Relaxed crystal structures

Al4CO4 (Cmc21), relaxed in r2SCAN:
{"group": "Cmc2_1", "cell": {"a": 5.738, "b": 8.539, "c": 9.095}, "sites": [["Al", "4a", 0, 0.0619, 0], ["Al", "4a", 0, 0.3986, 0.0804], ["Al", "8b", 0.2288, 0.3359, 0.7904], ["C", "4a", 0, 0.1952, 0.1747], ["O", "4a", 0, 0.1952, 0.8448], ["O", "4a", 0, 0.4418, 0.7008], ["O", "8b", 0.2449, 0.0652, 0.4661]]}

AlSbO4 (C2/m), relaxed in r2SCAN:
{"group": "C2/m", "cell": {"a": 12.165, "b": 3.825, "c": 6.354, "beta": 107.44}, "sites": [["Al", "4i", 0.1995, 0, 0.3075], ["Sb", "4i", 0.1073, 0, 0.7203], ["O", "4i", 0.0618, 0, 0.3781], ["O", "4i", 0.1335, 0, 0.0217], ["O", "4i", 0.2615, 0, 0.6463], ["O", "4i", 0.3587, 0, 0.3006]]}
